Relaxed surfaces of TiZn7Fe40 (Cm)

Miller indices refer to the conventional cell with roughly a = 8.2 Å, b = 5.8 Å, c = 24.5 Å, beta = 90.2°. A slab's termination, or an adsorbate's site, needn't be the most stable one. Unless it was free, the lattice is the bulk crystal's, which may come from another functional.

A (001) slab (40 Fe, 1 Ti and 7 Zn atoms, net moment 103.4 μB), relaxed in r2SCAN with the first 24 atoms held:
48
Lattice="5.0217 0 0 1.6525 4.742 0 0 0 37.0257" pbc="T T F"
Fe 1.667 1.184 13.474
Fe 4.177 1.181 13.48
Fe 2.49 3.556 13.48
Fe 5 3.552 13.475
Fe 3.333 2.368 15.485
Fe 5.844 2.37 15.479
Fe 4.161 4.738 15.479
Fe 6.672 4.74 15.484
Fe 1.666 1.184 17.487
Fe 4.176 1.182 17.482
Fe 2.491 3.555 17.482
Fe 5.001 3.553 17.486
Fe 3.334 2.369 19.49
Fe 5.845 2.369 19.49
Fe 4.16 4.739 19.49
Fe 6.671 4.74 19.489
Fe 1.665 1.183 21.493
Fe 4.176 1.185 21.494
Fe 2.493 3.553 21.494
Fe 5.004 3.555 21.491
Fe 3.335 2.37 23.494
Fe 5.846 2.37 23.494
Fe 4.162 4.74 23.494
Fe 6.672 4.741 23.492
Zn 3.073 2.183 7.26
Zn 5.607 2.429 7.432
Zn 4.139 4.495 7.432
Ti 6.664 4.735 7.42
Fe 4.147 1.174 9.424
Fe 2.474 3.529 9.424
Fe 1.619 1.15 9.474
Fe 5.013 3.561 9.593
Fe 2.496 0.001 11.494
Fe 0.822 2.357 11.494
Fe 3.328 2.364 11.462
Fe 6.666 4.736 11.465
Fe 1.667 1.184 25.498
Fe 4.178 1.184 25.497
Fe 2.493 3.556 25.497
Fe 5.004 3.555 25.498
Fe 3.336 2.37 27.469
Fe 5.846 2.37 27.47
Fe 4.162 4.741 27.47
Fe 6.672 4.741 27.472
Zn 1.668 1.185 29.592
Zn 4.178 1.188 29.593
Zn 2.497 3.555 29.593
Zn 5.007 3.558 29.592
